Relaxed structures from a DFT study of Mo on Si's site at the Si core of the basal 90° Shockley partial in SiC (P63mc)

They can include metastable forms and reference structures, such as a clean host or a free molecule. Learned potentials proposed many of the starting structures, and made any amorphous part.

The defect in the dipole's cell (C448MoSi447, net moment 2 μB), relaxed in r2SCAN:
896
Lattice="19.5527 -20.1928 -1.5565 17.7566 20.1928 1.5522 0 0 12.3107" pbc="T T T"
Si 8.975 -2.386 -0.185
C 8.891 -5.505 -0.063
C 17.582 -17.965 -0.013
Si 19.372 -17.342 -0.009
C 19.456 -15.449 -0.01
Si 15.938 -14.797 -0.011
Si 21.244 -14.822 -0.012
C 15.969 -12.907 -0.011
C 21.283 -12.92 -0.013
Si 14.204 -12.277 -0.012
Si 19.511 -12.288 -0.012
Si 24.853 -12.306 -0.021
C 14.204 -10.404 -0.013
C 19.52 -10.395 -0.012
C 24.866 -10.393 -0.016
Si 12.428 -9.792 -0.014
Si 17.741 -9.766 -0.011
Si 23.084 -9.753 -0.013
Si 28.434 -9.757 -0.018
C 12.411 -7.918 -0.019
C 17.719 -7.873 -0.011
C 23.075 -7.842 -0.011
C 28.446 -7.824 -0.011
Si 8.884 -7.354 -0.035
Si 14.17 -7.284 -0.012
Si 19.487 -7.24 -0.01
Si 24.857 -7.193 -0.009
Si 30.246 -7.214 -0.013
C 14.128 -5.407 -0.009
C 19.432 -5.35 -0.008
C 24.823 -5.282 -0.005
C 30.283 -5.307 -0.012
Si 10.645 -4.888 -0.02
Si 5.413 -4.812 -0.022
Si 15.872 -4.749 -0.007
Si 21.196 -4.704 -0.009
Si 32.104 -4.697 -0.007
Si 26.606 -4.604 0.044
C 10.653 -3.057 -0.01
C 5.495 -2.926 -0.019
C 15.77 -2.857 0
C 21.076 -2.808 -0.01
C 32.219 -2.793 0
Si 13.986 -2.254 0.003
Si 3.796 -2.237 0.01
Si 19.257 -2.196 -0.005
Si 24.607 -2.095 0.023
Si 30.446 -2.127 -0.02
C 13.781 -0.366 0.027
C 19.046 -0.311 -0.002
C 36.019 -0.304 -0.005
C 4.059 -0.344 0.071
Si 5.935 0.245 0.122
Si 11.988 0.229 0.07
C 26.493 -2.675 0.186
Si 27.145 0.547 0.386
Si 9.405 0.205 1.201
C 8.074 -3.028 1.362
Si 25.057 0.541 1.413
C 8.966 2.097 1.412
C 20.234 -17.979 1.533
C 22.121 -15.464 1.529
C 16.806 -15.433 1.527
Si 18.584 -14.808 1.527
Si 23.92 -14.849 1.521
C 13.325 -12.885 1.528
C 18.623 -12.912 1.527
C 23.954 -12.936 1.52
Si 16.856 -12.282 1.527
Si 22.178 -12.293 1.525
C 11.548 -10.413 1.527
C 16.859 -10.399 1.526
C 22.191 -10.392 1.526
C 27.541 -10.405 1.52
Si 9.772 -9.809 1.524
Si 15.083 -9.778 1.527
Si 20.408 -9.761 1.527
Si 25.761 -9.75 1.524
C 9.765 -7.944 1.511
C 15.061 -7.895 1.525
C 20.39 -7.861 1.529
C 25.763 -7.827 1.528
Si 11.529 -7.326 1.526
Si 16.822 -7.257 1.528
Si 22.165 -7.223 1.529
Si 27.551 -7.184 1.533
C 6.26 -5.456 1.515
C 11.509 -5.465 1.529
C 16.769 -5.372 1.531
C 22.114 -5.329 1.531
C 27.56 -5.263 1.545
Si 8.032 -4.877 1.457
Si 13.24 -4.788 1.529
Si 18.522 -4.726 1.531
Si 23.885 -4.669 1.533
Si 29.393 -4.658 1.529
C 2.897 -2.87 1.541
C 13.166 -2.897 1.541
C 18.406 -2.832 1.534
C 23.75 -2.776 1.544
C 29.466 -2.759 1.526
Si 6.377 -2.357 1.526
Si 11.395 -2.311 1.525
Si 16.604 -2.216 1.541
Si 21.92 -2.171 1.538
Si 33.147 -2.177 1.536
C 21.675 -0.289 1.535
C 33.371 -0.282 1.504
Si 19.88 0.331 1.543
Si 35.17 0.336 1.526
Si 29.929 0.39 1.524
C 14.378 2.178 1.55
C 19.716 2.223 1.543
Si 5.183 2.799 1.544
Si 10.751 2.758 1.515
Si 16.149 2.822 1.546
Si 21.459 2.869 1.543
Si 31.857 2.891 1.544
C 5.249 4.7 1.535
C 10.686 4.661 1.53
C 16.065 4.713 1.542
C 21.39 4.753 1.547
C 31.92 4.777 1.543
Si 7.056 5.31 1.508
Si 12.468 5.316 1.539
Si 17.835 5.356 1.543
Si 28.423 5.456 1.549
C 7.078 7.233 1.526
C 12.443 7.227 1.54
C 17.797 7.251 1.543
C 23.116 7.286 1.549
C 28.424 7.32 1.543
Si 10.655 7.855 1.537
Si 16.013 7.87 1.543
Si 21.34 7.889 1.545
Si 26.649 7.915 1.549
C 10.659 9.774 1.541
C 16.009 9.764 1.543
C 21.329 9.766 1.543
C 26.643 9.776 1.539
Si 14.232 10.4 1.543
Si 19.559 10.397 1.543
Si 24.868 10.383 1.54
C 14.257 12.306 1.546
C 19.575 12.287 1.544
C 24.867 12.25 1.535
Si 16.046 12.928 1.546
Si 21.35 12.899 1.542
C 16.106 14.822 1.549
C 21.394 14.781 1.543
Si 17.901 15.449 1.549
Si 27.667 -2.079 1.633
C 11.154 -0.421 1.591
C 1.351 -0.316 1.551
C 16.385 -0.331 1.559
Si 3.157 0.304 1.567
Si 14.565 0.285 1.583
C 3.356 2.196 1.551
C 30.082 2.284 1.559
C 24.901 2.394 1.554
Si 26.655 2.995 1.608
C 26.66 4.849 1.577
Si 23.141 5.408 1.554
C 18.018 17.346 1.556
Si 16.271 17.993 1.554
C 28.154 -0.232 1.742
C 6.748 -0.522 1.758
C 8.279 -0.526 2.471
Si 8.81 -2.357 2.905
Si 8.883 -7.341 3.045
C 8.88 -5.481 3.02
Si 10.618 -4.832 3.049
Si 24.673 -2.117 3.045
C 30.823 -0.251 3.016
C 24.397 -0.235 3.006
Si 7.942 2.721 2.971
C 7.954 4.644 3.025
C 17.577 -17.965 3.066
Si 19.368 -17.341 3.069
C 19.453 -15.448 3.067
Si 15.949 -14.783 3.067
Si 21.241 -14.821 3.066
C 15.976 -12.899 3.067
C 21.282 -12.919 3.064
Si 14.207 -12.279 3.068
Si 19.51 -12.288 3.066
Si 24.855 -12.309 3.057
C 14.206 -10.406 3.067
C 19.519 -10.396 3.066
C 24.867 -10.396 3.062
Si 12.431 -9.797 3.065
Si 17.74 -9.768 3.067
Si 23.084 -9.754 3.065
Si 28.434 -9.759 3.063
C 12.417 -7.928 3.059
C 17.718 -7.875 3.067
C 23.076 -7.842 3.067
C 28.445 -7.829 3.071
Si 14.172 -7.285 3.063
Si 19.486 -7.242 3.068
Si 24.859 -7.195 3.067
Si 30.24 -7.207 3.074
C 14.131 -5.408 3.064
C 19.43 -5.352 3.071
C 24.831 -5.284 3.067
C 30.27 -5.29 3.082
Si 5.414 -4.818 3.064
Si 15.871 -4.747 3.07
Si 21.193 -4.707 3.07
Si 32.097 -4.7 3.073
Si 26.624 -4.618 3.076
C 5.502 -2.94 3.072
C 10.576 -2.937 3.056
C 15.765 -2.854 3.077
C 21.066 -2.815 3.074
C 32.196 -2.805 3.078
C 26.571 -2.687 3.091
Si 3.792 -2.247 3.08
Si 13.976 -2.248 3.085
Si 19.253 -2.198 3.076
Si 30.424 -2.114 3.069
C 13.695 -0.366 3.14
C 3.977 -0.348 3.11
C 19.035 -0.314 3.075
C 36.009 -0.302 3.076
Si 5.769 0.242 3.146
Si 0.51 0.322 3.094
Si 17.238 0.312 3.087
Si 22.541 0.362 3.052
Si 32.568 0.359 3.053
C 6.07 2.133 3.067
C 11.659 2.12 3.086
C 17.064 2.205 3.082
C 22.346 2.249 3.083
C 32.711 2.253 3.077
Si 2.49 2.832 3.092
Si 13.45 2.783 3.089
Si 18.818 2.845 3.08
Si 24.063 2.934 3.104
Si 34.486 2.87 3.077
Si 29.275 2.996 3.094
C 13.375 4.681 3.08
C 18.736 4.732 3.082
C 24.025 4.804 3.103
C 29.298 4.849 3.084
Si 9.758 5.28 3.064
Si 15.155 5.335 3.082
Si 20.496 5.376 3.084
Si 25.778 5.447 3.11
Si 31.069 5.434 3.082
C 9.758 7.21 3.074
C 15.122 7.238 3.082
C 20.461 7.264 3.083
C 25.767 7.312 3.092
Si 7.978 7.866 3.068
Si 13.333 7.86 3.081
Si 18.682 7.879 3.082
Si 23.992 7.905 3.087
Si 29.309 7.916 3.083
C 13.335 9.765 3.082
C 18.673 9.765 3.082
C 23.983 9.771 3.08
Si 11.557 10.416 3.082
Si 16.901 10.398 3.082
Si 22.212 10.391 3.081
C 11.576 12.337 3.087
C 16.923 12.296 3.084
C 22.219 12.271 3.08
Si 13.374 12.946 3.085
Si 18.704 12.918 3.084
Si 23.992 12.868 3.073
C 13.427 14.845 3.089
C 18.761 14.807 3.087
Si 20.545 15.428 3.084
Si 15.236 15.465 3.09
C 15.352 17.363 3.095
Si 18.921 17.98 3.095
Si 11.818 0.22 3.187
C 27.523 2.379 3.152
Si 27.875 0.568 3.449
Si 8.341 0.214 4.293
C 8.06 -3.007 4.496
Si 29.972 0.537 4.475
C 8.795 2.083 4.502
C 20.233 -17.977 4.607
Si 22.039 -17.358 4.61
C 22.12 -15.462 4.603
C 16.804 -15.436 4.606
Si 18.583 -14.81 4.607
Si 23.92 -14.847 4.596
C 13.321 -12.892 4.607
C 18.622 -12.913 4.606
C 23.954 -12.936 4.596
Si 16.856 -12.282 4.607
Si 22.178 -12.293 4.602
C 11.549 -10.413 4.604
C 16.859 -10.399 4.606
C 22.191 -10.392 4.604
C 27.539 -10.408 4.598
Si 9.773 -9.81 4.599
Si 15.083 -9.776 4.605
Si 20.408 -9.76 4.605
Si 25.761 -9.751 4.602
C 9.766 -7.946 4.584
C 15.06 -7.893 4.604
C 20.391 -7.859 4.606
C 25.762 -7.827 4.606
Si 11.528 -7.324 4.589
Si 16.821 -7.257 4.606
Si 22.168 -7.221 4.606
Si 27.547 -7.179 4.61
C 6.26 -5.462 4.597
C 11.507 -5.459 4.582
C 16.768 -5.372 4.609
C 22.122 -5.323 4.608
C 27.538 -5.246 4.622
Si 8.023 -4.868 4.556
Si 13.247 -4.799 4.603
Si 18.521 -4.726 4.609
Si 23.9 -4.666 4.606
Si 29.344 -4.607 4.607
C 2.901 -2.865 4.621
C 13.18 -2.919 4.613
C 18.401 -2.834 4.613
C 23.801 -2.764 4.599
C 29.344 -2.632 4.603
Si 11.414 -2.364 4.626
Si 6.38 -2.298 4.608
Si 16.604 -2.217 4.617
Si 21.939 -2.171 4.603
Si 33.139 -2.177 4.608
C 1.367 -0.316 4.641
C 16.398 -0.331 4.624
C 21.683 -0.291 4.582
C 33.367 -0.284 4.607
Si 14.59 0.287 4.64
Si 19.882 0.329 4.603
Si 35.165 0.337 4.617
Si 25.111 0.39 4.602
C 3.37 2.19 4.634
C 14.393 2.18 4.623
C 19.713 2.222 4.617
C 24.952 2.288 4.634
C 30.14 2.388 4.623
Si 10.681 2.685 4.598
Si 5.203 2.784 4.627
Si 16.156 2.825 4.621
Si 21.455 2.867 4.619
Si 31.891 2.934 4.619
C 10.653 4.62 4.609
C 5.256 4.69 4.615
C 16.069 4.714 4.62
C 21.389 4.753 4.622
C 31.94 4.806 4.619
Si 7.064 5.297 4.587
Si 12.451 5.296 4.616
Si 17.837 5.357 4.62
Si 23.136 5.419 4.629
Si 28.424 5.445 4.633
C 7.08 7.225 4.603
C 12.435 7.215 4.617
C 17.798 7.252 4.621
C 23.112 7.292 4.625
C 28.424 7.314 4.624
Si 10.652 7.855 4.614
Si 16.014 7.87 4.62
Si 21.338 7.892 4.622
Si 26.65 7.914 4.628
C 10.659 9.772 4.618
C 16.009 9.764 4.621
C 21.328 9.768 4.62
C 26.643 9.774 4.617
Si 14.233 10.402 4.621
Si 19.558 10.397 4.621
Si 24.869 10.385 4.618
C 14.258 12.308 4.623
C 19.575 12.286 4.622
C 24.868 12.255 4.612
Si 16.047 12.928 4.623
Si 21.35 12.898 4.62
C 16.106 14.822 4.627
C 21.394 14.779 4.621
Si 17.901 15.451 4.627
C 18.017 17.349 4.634
Si 16.269 17.994 4.632
Si 27.381 -2.061 4.671
C 6.596 -0.402 4.687
Si 3.185 0.299 4.667
Si 26.664 2.974 4.679
C 26.659 4.834 4.651
C 11.023 -0.534 4.835
C 26.888 -0.23 4.8
C 9.482 -0.554 5.513
Si 8.975 -2.386 5.97
C 17.582 -17.965 6.142
Si 19.372 -17.342 6.146
C 19.455 -15.449 6.145
Si 15.938 -14.797 6.145
Si 21.244 -14.823 6.144
C 15.969 -12.907 6.144
C 21.284 -12.92 6.142
Si 14.204 -12.278 6.144
Si 19.512 -12.288 6.143
Si 24.853 -12.308 6.135
C 14.203 -10.404 6.143
C 19.52 -10.396 6.144
C 24.866 -10.396 6.14
Si 12.428 -9.793 6.142
Si 17.741 -9.766 6.144
Si 23.084 -9.754 6.143
Si 28.435 -9.761 6.138
C 12.411 -7.918 6.137
C 17.718 -7.874 6.145
C 23.075 -7.843 6.145
C 28.446 -7.833 6.143
Si 8.884 -7.354 6.12
Si 14.169 -7.284 6.143
Si 19.487 -7.241 6.145
Si 24.858 -7.196 6.146
Si 30.24 -7.209 6.136
C 8.891 -5.505 6.092
C 14.128 -5.407 6.146
C 19.431 -5.351 6.147
C 30.268 -5.292 6.131
Si 10.645 -4.888 6.136
Si 5.413 -4.812 6.134
Si 15.871 -4.749 6.149
Si 21.195 -4.705 6.145
Si 32.091 -4.693 6.141
C 10.653 -3.056 6.146
C 5.496 -2.926 6.136
C 21.072 -2.81 6.141
C 32.177 -2.787 6.137
Si 19.255 -2.197 6.148
Si 30.387 -2.112 6.124
C 24.226 -0.258 6.106
C 36.019 -0.304 6.149
C 30.646 -0.22 6.081
Si 22.48 0.353 6.13
Si 32.501 0.369 6.125
C 11.686 2.122 6.141
Si 7.953 2.725 6.09
C 7.957 4.647 6.125
Si 9.758 5.284 6.144
Si 7.978 7.865 6.145
C 24.828 -5.283 6.151
Si 26.621 -4.62 6.179
C 15.769 -2.858 6.156
C 26.563 -2.688 6.229
Si 13.985 -2.254 6.158
Si 3.797 -2.237 6.166
Si 24.633 -2.114 6.165
C 13.78 -0.366 6.182
C 4.059 -0.344 6.226
C 19.045 -0.312 6.152
Si 11.988 0.229 6.226
Si 0.505 0.323 6.167
Si 17.233 0.311 6.165
C 6.1 2.142 6.183
C 17.062 2.204 6.162
C 22.339 2.248 6.153
C 32.699 2.254 6.156
C 27.51 2.355 6.23
Si 13.462 2.795 6.153
Si 18.818 2.842 6.159
Si 24.059 2.936 6.156
Si 29.266 2.943 6.178
Si 34.482 2.866 6.159
C 13.38 4.688 6.155
C 18.736 4.73 6.16
C 24.023 4.805 6.16
C 29.291 4.817 6.17
Si 15.158 5.339 6.157
Si 20.496 5.374 6.161
Si 25.779 5.442 6.183
Si 31.062 5.422 6.161
C 9.758 7.211 6.151
C 15.123 7.24 6.158
C 20.461 7.263 6.161
C 25.767 7.31 6.169
Si 13.334 7.858 6.155
Si 18.682 7.879 6.16
Si 23.992 7.904 6.164
Si 29.309 7.917 6.161
C 13.335 9.763 6.157
C 18.674 9.765 6.16
C 23.984 9.771 6.157
Si 11.558 10.413 6.157
Si 16.901 10.398 6.16
Si 22.212 10.391 6.159
C 11.579 12.33 6.161
C 16.924 12.296 6.161
C 22.219 12.27 6.158
Si 13.375 12.946 6.163
Si 18.705 12.918 6.161
Si 23.993 12.866 6.153
C 13.427 14.845 6.166
C 18.762 14.808 6.163
Si 20.546 15.43 6.163
Si 15.235 15.464 6.165
C 15.347 17.363 6.168
Si 18.925 17.98 6.174
Si 5.935 0.245 6.278
Si 27.162 0.54 6.529
Si 9.405 0.205 7.356
C 8.074 -3.028 7.518
Si 8.032 -4.877 7.612
Si 25.067 0.539 7.563
C 8.966 2.096 7.568
C 20.234 -17.979 7.688
C 22.121 -15.464 7.684
C 16.806 -15.434 7.683
Si 18.584 -14.809 7.682
Si 23.92 -14.849 7.677
C 13.324 -12.887 7.684
C 18.623 -12.913 7.682
C 23.954 -12.936 7.676
Si 16.855 -12.283 7.682
Si 22.178 -12.294 7.68
C 11.548 -10.413 7.682
C 16.859 -10.4 7.682
C 22.19 -10.393 7.681
C 27.541 -10.406 7.677
Si 9.772 -9.809 7.679
Si 15.083 -9.778 7.682
Si 20.407 -9.762 7.683
Si 25.761 -9.752 7.679
C 9.765 -7.944 7.667
C 15.061 -7.895 7.681
C 20.389 -7.862 7.684
C 25.763 -7.83 7.683
Si 11.529 -7.326 7.681
Si 16.822 -7.257 7.684
Si 22.164 -7.225 7.684
Si 27.552 -7.19 7.685
C 6.26 -5.456 7.671
C 11.509 -5.465 7.684
C 16.769 -5.372 7.687
C 22.112 -5.33 7.685
C 27.562 -5.273 7.694
Si 13.24 -4.788 7.684
Si 18.522 -4.726 7.686
Si 23.884 -4.673 7.686
Si 29.394 -4.663 7.686
C 2.897 -2.871 7.696
C 13.166 -2.897 7.697
C 18.405 -2.833 7.689
C 23.749 -2.779 7.681
C 29.469 -2.764 7.688
Si 6.376 -2.358 7.681
Si 11.395 -2.311 7.681
Si 16.604 -2.216 7.696
Si 21.92 -2.173 7.683
Si 33.147 -2.177 7.672
Si 27.67 -2.091 7.728
C 11.154 -0.421 7.747
C 1.351 -0.316 7.706
C 16.385 -0.331 7.713
C 21.678 -0.29 7.684
C 33.369 -0.282 7.655
Si 3.157 0.304 7.723
Si 14.565 0.285 7.738
Si 19.882 0.33 7.694
Si 35.168 0.336 7.679
Si 29.926 0.389 7.682
C 3.355 2.196 7.706
C 14.378 2.178 7.705
C 19.717 2.222 7.697
C 30.081 2.283 7.716
C 24.903 2.391 7.71
Si 5.183 2.799 7.699
Si 10.751 2.758 7.67
Si 16.149 2.822 7.701
Si 21.46 2.868 7.695
Si 31.857 2.89 7.7
C 5.249 4.7 7.69
C 10.686 4.661 7.686
C 16.064 4.713 7.697
C 21.391 4.752 7.7
C 26.661 4.845 7.732
C 31.92 4.776 7.699
Si 7.057 5.31 7.663
Si 12.468 5.316 7.694
Si 17.835 5.356 7.698
Si 23.142 5.408 7.706
Si 28.424 5.454 7.706
C 7.078 7.232 7.681
C 12.443 7.226 7.695
C 17.797 7.251 7.698
C 23.116 7.285 7.702
C 28.424 7.319 7.699
Si 10.655 7.854 7.692
Si 16.013 7.869 7.698
Si 21.34 7.889 7.7
Si 26.65 7.914 7.705
C 10.659 9.771 7.695
C 16.009 9.763 7.698
C 21.329 9.766 7.698
C 26.644 9.775 7.694
Si 14.232 10.4 7.697
Si 19.559 10.396 7.699
Si 24.868 10.383 7.696
C 14.258 12.305 7.699
C 19.576 12.287 7.699
C 24.867 12.25 7.69
Si 16.047 12.928 7.7
Si 21.351 12.899 7.697
C 16.107 14.821 7.702
C 21.395 14.781 7.698
Si 17.901 15.449 7.703
C 18.018 17.346 7.708
Si 16.272 17.994 7.704
Si 26.658 2.99 7.762
C 6.748 -0.522 7.913
C 28.152 -0.241 7.89
C 8.279 -0.526 8.627
C 26.499 -2.715 9.122
Si 8.81 -2.357 9.061
Si 7.941 2.721 9.127
C 17.577 -17.965 9.221
Si 19.369 -17.341 9.225
C 19.453 -15.448 9.222
Si 15.947 -14.786 9.223
Si 21.241 -14.821 9.221
C 15.975 -12.9 9.222
C 21.282 -12.919 9.219
Si 14.207 -12.28 9.224
Si 19.51 -12.288 9.221
Si 24.855 -12.309 9.213
C 14.206 -10.407 9.222
C 19.519 -10.396 9.222
C 24.868 -10.395 9.219
Si 12.431 -9.797 9.22
Si 17.74 -9.768 9.222
Si 23.083 -9.755 9.22
Si 28.434 -9.757 9.219
C 12.417 -7.928 9.215
C 17.718 -7.875 9.223
C 23.074 -7.845 9.223
C 28.446 -7.825 9.228
Si 8.883 -7.341 9.201
Si 14.172 -7.285 9.218
Si 19.486 -7.242 9.223
Si 24.855 -7.2 9.222
Si 30.247 -7.215 9.224
C 8.88 -5.481 9.175
C 14.131 -5.408 9.219
C 19.43 -5.352 9.226
C 24.821 -5.294 9.223
C 30.286 -5.31 9.225
Si 5.413 -4.818 9.22
Si 10.618 -4.832 9.204
Si 15.871 -4.747 9.226
Si 21.194 -4.706 9.224
Si 32.111 -4.704 9.221
Si 26.604 -4.627 9.204
C 5.501 -2.94 9.228
C 10.576 -2.937 9.211
C 15.766 -2.854 9.233
C 21.07 -2.814 9.225
C 32.239 -2.812 9.214
Si 3.791 -2.247 9.235
Si 13.976 -2.248 9.24
Si 19.254 -2.198 9.229
Si 24.647 -2.108 9.186
Si 30.484 -2.131 9.211
C 19.036 -0.314 9.227
C 30.824 -0.257 9.172
C 36.009 -0.302 9.23
C 24.384 -0.227 9.157
Si 0.51 0.322 9.248
Si 17.239 0.312 9.241
Si 22.534 0.366 9.203
Si 32.568 0.357 9.208
C 6.069 2.133 9.222
C 11.659 2.12 9.241
C 17.064 2.205 9.237
C 22.342 2.252 9.236
C 32.711 2.251 9.233
Si 2.489 2.832 9.248
Si 13.45 2.783 9.245
Si 18.818 2.845 9.234
Si 34.486 2.869 9.232
C 7.954 4.644 9.181
C 13.375 4.681 9.236
C 18.737 4.732 9.236
C 29.297 4.844 9.24
Si 9.758 5.28 9.22
Si 15.155 5.335 9.237
Si 20.496 5.376 9.238
Si 31.067 5.431 9.238
C 9.758 7.209 9.229
C 15.122 7.238 9.237
C 20.461 7.264 9.238
C 25.768 7.311 9.247
Si 7.979 7.865 9.224
Si 13.334 7.859 9.236
Si 18.682 7.879 9.237
Si 23.992 7.905 9.242
Si 29.309 7.916 9.238
C 13.335 9.765 9.237
C 18.673 9.765 9.237
C 23.983 9.771 9.235
Si 11.557 10.415 9.233
Si 16.901 10.398 9.237
Si 22.212 10.391 9.236
C 11.576 12.336 9.234
C 16.923 12.296 9.239
C 22.219 12.271 9.235
Si 13.374 12.946 9.235
Si 18.704 12.918 9.239
Si 23.992 12.868 9.229
C 13.427 14.845 9.233
C 18.761 14.807 9.241
Si 20.545 15.428 9.239
Si 15.236 15.465 9.238
C 15.352 17.363 9.236
Si 18.921 17.98 9.249
C 13.695 -0.366 9.295
C 3.977 -0.349 9.265
Si 5.769 0.242 9.301
Si 11.818 0.22 9.342
C 27.523 2.37 9.307
Si 24.057 2.939 9.256
Si 29.273 2.989 9.251
C 24.023 4.808 9.255
Si 25.778 5.445 9.264
Si 27.852 0.545 9.615
Si 8.341 0.214 10.448
Si 29.963 0.516 10.634
C 9.766 -7.946 10.739
Si 11.528 -7.324 10.745
C 11.507 -5.46 10.737
Si 8.023 -4.868 10.711
C 8.06 -3.007 10.651
C 21.678 -0.288 10.736
C 8.795 2.083 10.658
Si 7.064 5.297 10.743
C 20.233 -17.978 10.762
Si 22.039 -17.358 10.766
C 22.12 -15.462 10.758
C 16.804 -15.436 10.761
Si 18.583 -14.81 10.762
Si 23.92 -14.847 10.751
C 13.321 -12.893 10.762
C 18.622 -12.914 10.761
C 23.954 -12.935 10.752
Si 16.855 -12.283 10.762
Si 22.178 -12.294 10.757
C 11.549 -10.413 10.759
C 16.859 -10.399 10.762
C 22.19 -10.393 10.759
C 27.54 -10.406 10.754
Si 9.773 -9.81 10.754
Si 15.083 -9.776 10.76
Si 20.408 -9.76 10.76
Si 25.763 -9.748 10.757
C 15.061 -7.892 10.759
C 20.391 -7.859 10.762
C 25.765 -7.819 10.762
Si 16.822 -7.257 10.761
Si 22.167 -7.221 10.762
Si 27.551 -7.164 10.766
C 6.26 -5.462 10.752
C 16.768 -5.372 10.764
C 22.121 -5.323 10.763
C 27.547 -5.195 10.776
Si 13.247 -4.799 10.758
Si 18.522 -4.726 10.765
Si 23.898 -4.664 10.761
Si 29.407 -4.627 10.761
C 2.899 -2.865 10.776
C 13.18 -2.919 10.768
C 18.405 -2.833 10.768
C 23.797 -2.759 10.754
C 29.559 -2.719 10.751
Si 11.414 -2.364 10.781
Si 6.38 -2.298 10.764
Si 16.606 -2.217 10.772
Si 21.936 -2.169 10.758
Si 33.155 -2.18 10.763
Mo 27.5 -2.136 10.808
C 6.596 -0.402 10.843
C 1.366 -0.316 10.796
C 16.399 -0.331 10.779
C 33.37 -0.285 10.762
Si 3.184 0.299 10.822
Si 14.591 0.287 10.795
Si 19.88 0.33 10.757
Si 35.167 0.336 10.772
Si 25.071 0.414 10.761
C 3.37 2.19 10.79
C 14.393 2.181 10.778
C 19.711 2.222 10.772
C 24.935 2.305 10.79
C 30.135 2.374 10.779
Si 10.681 2.685 10.754
Si 5.203 2.784 10.783
Si 16.156 2.825 10.776
Si 21.452 2.87 10.773
Si 31.887 2.928 10.774
Si 26.659 2.968 10.834
C 10.653 4.621 10.765
C 5.256 4.69 10.77
C 16.069 4.714 10.775
C 21.387 4.755 10.777
C 26.658 4.831 10.806
C 31.937 4.802 10.775
Si 12.451 5.296 10.771
Si 17.837 5.357 10.775
Si 23.135 5.421 10.783
Si 28.422 5.443 10.788
C 7.08 7.225 10.759
C 12.435 7.216 10.773
C 17.799 7.252 10.776
C 23.112 7.294 10.78
C 28.424 7.312 10.779
Si 10.653 7.855 10.769
Si 16.014 7.87 10.775
Si 21.337 7.892 10.777
Si 26.65 7.913 10.783
C 10.659 9.774 10.772
C 16.009 9.765 10.776
C 21.328 9.768 10.775
C 26.643 9.773 10.772
Si 14.233 10.403 10.775
Si 19.558 10.397 10.776
Si 24.869 10.384 10.773
C 14.257 12.309 10.776
C 19.574 12.287 10.777
C 24.868 12.255 10.767
Si 16.046 12.929 10.777
Si 21.349 12.898 10.775
C 16.105 14.823 10.779
C 21.393 14.779 10.776
Si 17.901 15.451 10.781
C 18.017 17.349 10.786
Si 16.268 17.994 10.782
C 11.023 -0.534 10.991
C 26.815 -0.172 10.975
C 9.482 -0.554 11.668
C 30.655 -0.229 12.24
Si 7.953 2.725 12.245
C 24.203 -0.245 12.269
Si 0.505 0.323 12.323
Si 17.233 0.312 12.322
Si 22.465 0.36 12.29
Si 32.506 0.366 12.281
C 6.1 2.142 12.338
C 11.686 2.122 12.297
C 17.062 2.204 12.318
C 22.331 2.253 12.31
C 32.7 2.252 12.312
Si 13.462 2.795 12.308
Si 18.818 2.842 12.315
Si 24.051 2.944 12.314
Si 29.263 2.941 12.333
Si 34.482 2.866 12.314
C 7.957 4.647 12.28
C 13.38 4.689 12.311
C 18.737 4.73 12.315
C 24.02 4.81 12.317
C 29.291 4.815 12.325
Si 9.758 5.284 12.299
Si 15.158 5.339 12.312
Si 20.496 5.375 12.317
Si 25.778 5.443 12.338
Si 31.061 5.421 12.316
C 9.759 7.212 12.307
C 15.123 7.24 12.313
C 20.461 7.264 12.317
C 25.767 7.31 12.323
Si 7.978 7.866 12.301
Si 13.335 7.859 12.311
Si 18.682 7.879 12.316
Si 23.992 7.904 12.319
Si 29.309 7.917 12.315
C 13.336 9.763 12.313
C 18.673 9.766 12.315
C 23.984 9.771 12.313
Si 11.559 10.412 12.313
Si 16.9 10.399 12.315
Si 22.212 10.391 12.314
C 11.581 12.327 12.317
C 16.923 12.297 12.317
C 22.219 12.27 12.313
Si 13.376 12.945 12.318
Si 18.704 12.919 12.316
Si 23.993 12.865 12.308
C 13.431 14.844 12.321
C 18.76 14.809 12.319
Si 20.545 15.431 12.318
Si 15.238 15.464 12.32
C 15.357 17.362 12.324
Si 18.922 17.98 12.33
C 27.507 2.36 12.391
